Relaxed structures from a DFT study of AlMe2Cl adsorbed on Si(110), with one H on each top Si atom

They can include metastable forms and reference structures, such as a clean host or a free molecule. Learned potentials proposed many of the starting structures, and made any amorphous part.

A slab (AlC2ClH30Si60), relaxed in r2SCAN+rVV10 with the first 24 atoms held:
94
Lattice="11.531 0 0 0 10.8715 0 0 0 31" pbc="T T F"
H 0 0.874 5
H 3.844 0.874 5
H 7.687 0.874 5
H 1.922 3.203 5
H 5.766 3.203 5
H 9.609 3.203 5
H 0 6.309 5
H 3.844 6.309 5
H 7.687 6.309 5
H 1.922 8.639 5
H 5.766 8.639 5
H 9.609 8.639 5
Si 0 0 6.214
Si 3.844 0 6.214
Si 7.687 0 6.214
Si 1.922 4.077 6.214
Si 5.766 4.077 6.214
Si 9.609 4.077 6.214
Si 0 5.436 6.214
Si 3.844 5.436 6.214
Si 7.687 5.436 6.214
Si 1.922 9.513 6.214
Si 5.766 9.513 6.214
Si 9.609 9.513 6.214
Si 0 1.359 8.126
Si 3.843 1.36 8.13
Si 7.688 1.36 8.129
Si 1.922 2.719 8.128
Si 5.765 2.718 8.127
Si 9.611 2.719 8.13
Si 0.001 6.794 8.13
Si 3.843 6.794 8.13
Si 7.688 6.794 8.128
Si 1.923 8.154 8.13
Si 5.765 8.152 8.125
Si 9.61 8.152 8.128
Si 1.923 4.076 10.048
Si 5.763 4.079 10.043
Si 9.611 4.078 10.05
Si 7.688 5.434 10.046
Si 5.766 9.512 10.041
Si 9.611 9.511 10.046
Si 0 10.869 10.042
Si 3.843 10.869 10.049
Si 7.689 10.869 10.046
Si 0.003 5.439 10.053
Si 3.841 5.439 10.054
Si 1.922 9.511 10.053
Si 3.845 1.365 11.968
Si 7.689 1.356 11.966
Si 11.529 1.351 11.96
Si 1.916 2.716 11.968
Si 5.771 2.719 11.959
Si 9.611 2.717 11.968
Si 0.005 6.8 11.975
Si 3.838 6.792 11.982
Si 7.69 6.794 11.964
Si 5.764 8.148 11.953
Si 1.924 8.169 11.987
Si 9.61 8.154 11.967
Si 11.515 0.01 13.887
Si 1.916 4.076 13.882
Si 5.774 4.081 13.868
Si 9.61 4.084 13.88
Si 0.001 5.427 13.883
Si 3.844 5.413 13.892
Si 7.69 5.429 13.875
Si 1.901 9.529 13.92
Si 5.784 9.5 13.871
Si 9.61 9.518 13.879
Si 3.853 10.829 13.859
Si 7.691 10.863 13.879
H 3.903 0.892 15.069
H 7.678 0.864 15.093
H 11.47 0.919 15.065
H 1.896 3.183 15.081
H 5.798 3.181 15.058
H 9.605 3.213 15.094
H 0.003 6.298 15.098
H 3.848 6.282 15.108
H 7.684 6.301 15.089
H 1.922 8.629 15.108
H 5.781 8.594 15.054
H 9.607 8.645 15.092
H 3.707 3.378 16.708
H 6.105 10.447 17.022
Al 3.851 0.83 17.132
H 4.772 9.293 17.182
Cl 1.795 0.267 17.264
C 4.212 2.72 17.419
H 5.278 2.955 17.399
C 5.129 10.28 17.484
H 3.836 2.986 18.413
H 5.299 10.238 18.566

A slab (AlC2ClH30Si60), relaxed in r2SCAN+rVV10 with the first 24 atoms held:
94
Lattice="11.531 0 0 0 10.8715 0 0 0 31" pbc="T T F"
H 0 0.874 5
H 3.844 0.874 5
H 7.687 0.874 5
H 1.922 3.203 5
H 5.766 3.203 5
H 9.609 3.203 5
H 0 6.309 5
H 3.844 6.309 5
H 7.687 6.309 5
H 1.922 8.639 5
H 5.766 8.639 5
H 9.609 8.639 5
Si 0 0 6.214
Si 3.844 0 6.214
Si 7.687 0 6.214
Si 1.922 4.077 6.214
Si 5.766 4.077 6.214
Si 9.609 4.077 6.214
Si 0 5.436 6.214
Si 3.844 5.436 6.214
Si 7.687 5.436 6.214
Si 1.922 9.513 6.214
Si 5.766 9.513 6.214
Si 9.609 9.513 6.214
Si 3.845 1.359 8.127
Si 7.688 1.359 8.129
Si 11.53 1.358 8.13
Si 1.921 2.717 8.129
Si 5.766 2.717 8.13
Si 9.609 2.718 8.126
Si 0 6.797 8.128
Si 3.845 6.797 8.125
Si 7.687 6.795 8.13
Si 1.922 8.155 8.128
Si 5.767 8.155 8.13
Si 9.608 8.155 8.13
Si 7.687 0.002 10.049
Si 11.529 -0.001 10.05
Si 1.92 4.079 10.046
Si 9.609 4.079 10.041
Si 3.844 5.436 10.04
Si 11.53 5.438 10.046
Si 1.921 9.515 10.046
Si 3.846 10.87 10.043
Si 5.766 4.08 10.05
Si 7.688 5.438 10.053
Si 5.769 9.51 10.054
Si 9.606 9.51 10.054
Si 3.839 1.358 11.96
Si 7.693 1.362 11.969
Si 11.529 1.36 11.968
Si 1.921 2.721 11.966
Si 5.764 2.713 11.97
Si 9.612 2.726 11.959
Si -0.001 6.795 11.967
Si 3.845 6.801 11.951
Si 7.686 6.78 11.987
Si 9.605 8.15 11.976
Si 1.919 8.155 11.964
Si 5.771 8.156 11.981
Si 7.693 0.001 13.883
Si 1.92 4.087 13.879
Si 5.756 4.123 13.86
Si 9.627 4.067 13.885
Si 0 5.431 13.879
Si 7.709 5.42 13.92
Si 3.825 5.451 13.869
Si 1.918 9.519 13.875
Si 5.764 9.535 13.891
Si 9.609 9.522 13.884
Si 3.834 10.867 13.868
Si 11.53 10.865 13.88
H 0.005 0.865 15.094
H 3.811 0.895 15.058
H 7.709 0.892 15.084
H 1.934 3.216 15.094
H 5.706 3.191 15.074
H 9.674 3.157 15.062
H 0.002 6.304 15.092
H 7.691 6.318 15.109
H 3.825 6.359 15.051
H 1.924 8.648 15.089
H 5.761 8.665 15.107
H 9.607 8.651 15.099
H 5.861 0.727 16.73
Al 5.774 3.279 17.137
H 3.551 4.592 17.052
H 4.921 5.711 17.145
Cl 7.845 3.783 17.261
H 4.291 1.191 17.398
C 5.362 1.4 17.431
C 4.545 4.743 17.483
H 5.718 1.13 18.431
H 4.408 4.819 18.568

A slab (AlC2ClH30Si60), relaxed in r2SCAN+rVV10 with the first 24 atoms held:
94
Lattice="11.531 0 0 0 10.8715 0 0 0 31" pbc="T T F"
H 0 0.874 5
H 3.844 0.874 5
H 7.687 0.874 5
H 1.922 3.203 5
H 5.766 3.203 5
H 9.609 3.203 5
H 0 6.309 5
H 3.844 6.309 5
H 7.687 6.309 5
H 1.922 8.639 5
H 5.766 8.639 5
H 9.609 8.639 5
Si 0 0 6.214
Si 3.844 0 6.214
Si 7.687 0 6.214
Si 1.922 4.077 6.214
Si 5.766 4.077 6.214
Si 9.609 4.077 6.214
Si 0 5.436 6.214
Si 3.844 5.436 6.214
Si 7.687 5.436 6.214
Si 1.922 9.513 6.214
Si 5.766 9.513 6.214
Si 9.609 9.513 6.214
Si -0.001 1.36 8.129
Si 3.844 1.361 8.127
Si 7.689 1.36 8.129
Si 1.922 2.718 8.129
Si 5.767 2.718 8.128
Si 9.61 2.719 8.132
Si 0 6.794 8.128
Si 3.845 6.794 8.13
Si 7.688 6.795 8.126
Si 1.922 8.153 8.127
Si 5.766 8.154 8.129
Si 9.61 8.153 8.13
Si 3.844 0.002 10.045
Si 7.69 0.003 10.049
Si 1.922 4.076 10.049
Si 5.768 4.075 10.048
Si 0 5.434 10.046
Si 3.845 5.434 10.049
Si 7.69 5.435 10.042
Si 1.922 9.516 10.042
Si 5.766 9.516 10.046
Si -0.001 0.004 10.05
Si 9.61 4.074 10.056
Si 9.61 9.515 10.051
Si 3.845 1.359 11.964
Si 7.694 1.359 11.971
Si 11.528 1.363 11.972
Si 1.923 2.718 11.971
Si 5.767 2.715 11.968
Si 9.609 2.734 11.995
Si 0.008 6.789 11.967
Si 3.845 6.794 11.968
Si 7.681 6.79 11.96
Si 9.611 8.14 11.965
Si 1.924 8.156 11.956
Si 5.766 8.156 11.961
Si 1.921 4.086 13.88
Si 5.763 4.083 13.875
Si 9.605 4.114 13.91
Si 0.009 5.44 13.888
Si 3.843 5.426 13.879
Si 7.67 5.441 13.878
Si 1.937 9.514 13.87
Si 5.761 9.513 13.879
Si 9.616 9.543 13.856
Si 0.02 10.866 13.886
Si 3.848 10.867 13.876
Si 7.677 10.865 13.89
H 0.002 0.876 15.091
H 3.845 0.865 15.091
H 7.688 0.884 15.087
H 1.923 3.211 15.092
H 5.765 3.211 15.089
H 9.604 3.235 15.118
H 0.047 6.339 15.079
H 3.846 6.3 15.092
H 7.62 6.346 15.06
H 1.955 8.624 15.067
H 5.748 8.631 15.084
H 9.631 8.623 15.076
H 7.302 9.353 16.92
H 0.772 8.431 17.049
H 0.269 10.129 17.038
Al 9.74 8.566 17.177
Cl 9.445 6.454 17.28
H 8.354 10.726 17.296
C 0.046 9.141 17.448
C 8.173 9.668 17.5
H 0.224 9.202 18.528
H 7.891 9.588 18.555
